Relaxed surfaces of ZnSbBi (P41212)

Miller indices refer to the conventional cell with roughly a = 6.0 Å, c = 21.4 Å. A slab's termination, or an adsorbate's site, needn't be the most stable one. Unless it was free, the lattice is the bulk crystal's, which may come from another functional.

A (001) slab (8 Bi, 8 Sb and 8 Zn atoms), relaxed in r2SCAN+rVV10:
24
Lattice="6.0538 0 0 0 6.0538 0 0 0 33.9184" pbc="T T F"
Bi 1.174 1.921 7.067
Zn 5.408 3.691 7.957
Sb 0.073 6.038 8.902
Sb 3.059 3.132 8.97
Zn 2.072 5.166 10.338
Bi 4.009 1.007 10.672
Bi 0.926 4.088 12.565
Zn 5.075 2.169 12.895
Sb 5.94 0.147 14.309
Sb 3.074 3.175 14.27
Zn 3.937 5.197 15.684
Bi 2.032 1.064 16.014
Bi 4.99 4.021 17.904
Zn 0.857 2.116 18.234
Sb 5.907 0.114 19.609
Sb 2.879 2.98 19.649
Zn 3.885 0.979 21.023
Bi 1.965 5.127 21.353
Bi 5.047 2.045 23.246
Zn 0.888 3.982 23.58
Sb 2.922 2.995 24.949
Sb 0.016 5.981 25.016
Zn 2.363 0.646 25.962
Bi 4.133 4.88 26.851
